Relaxed structures from a DFT study of the gas-phase protolysis Ir(MeCp)(cod) + HI → Ir(cod)I + MeCpH; MeCpH: 1-methylcyclopentadiene, cod: 1,5-cyclooctadiene

They can include metastable forms and fragments. Learned potentials proposed many of the starting structures.

The products' complex (14 C, 20 H, 1 I and 1 Ir atoms, singlet), relaxed in ωB97X-D3(BJ):
36
pbc="F F F"
Ir -0.405 -0.293 -0.222
C 0.936 -0.894 -3.186
H 1.107 -1.955 -2.951
H 1.847 -0.332 -2.933
H 0.769 -0.808 -4.274
C -0.254 -0.389 -2.425
C -0.439 0.966 -2.002
H 0.264 1.792 -2.113
C -1.7 1.035 -1.329
H -2.121 1.925 -0.864
C -2.256 -0.289 -1.363
H -3.238 -0.524 -0.948
C -1.654 -0.991 -2.576
H -2.134 -0.704 -3.533
C 1.571 -0.556 0.701
H 2.125 -1.265 0.082
C 1.468 0.753 0.196
H 1.984 0.936 -0.752
C 1.212 2.003 1.016
H 2.15 2.338 1.498
H 0.921 2.805 0.319
C 0.096 1.808 2.047
H -0.363 2.781 2.283
H 0.501 1.43 2.997
C -0.984 0.854 1.543
H -1.957 1.314 1.344
C -0.999 -0.521 1.859
H -1.972 -1.021 1.882
C 0.077 -1.184 2.697
H -0.028 -0.867 3.751
H -0.109 -2.265 2.671
C 1.503 -0.908 2.185
H 2.121 -1.802 2.351
H 1.98 -0.1 2.764
I -0.365 -2.989 -0.227
H -1.656 -2.083 -2.489

The reactants' complex (14 C, 20 H, 1 I and 1 Ir atoms, singlet), relaxed in ωB97X-D3(BJ):
36
pbc="F F F"
Ir 0.206 0.072 0.537
C 1.335 -3.035 1.192
H 2.085 -3.007 0.388
H 0.419 -3.495 0.793
H 1.717 -3.686 1.994
C 1.059 -1.659 1.721
C -0.154 -1.235 2.364
H -1.042 -1.852 2.505
C 0.001 0.114 2.789
H -0.74 0.711 3.319
C 1.307 0.548 2.376
H 1.741 1.53 2.565
C 1.976 -0.562 1.756
H 2.997 -0.572 1.376
C 0.854 1.628 -0.717
H 1.739 2.112 -0.287
C -0.41 1.975 -0.124
H -0.383 2.71 0.691
C -1.704 1.985 -0.923
H -1.69 2.81 -1.659
H -2.528 2.21 -0.23
C -1.967 0.633 -1.607
H -1.679 0.664 -2.67
H -3.046 0.417 -1.596
C -1.225 -0.515 -0.916
H -1.877 -1.315 -0.545
C 0.097 -0.921 -1.307
H 0.321 -1.989 -1.191
C 0.908 -0.249 -2.403
H 1.926 -0.668 -2.359
H 0.508 -0.506 -3.402
C 0.981 1.27 -2.198
H 0.194 1.784 -2.772
H 1.934 1.657 -2.589
I -3.7 0.194 1.853
H -2.163 0.246 1.275
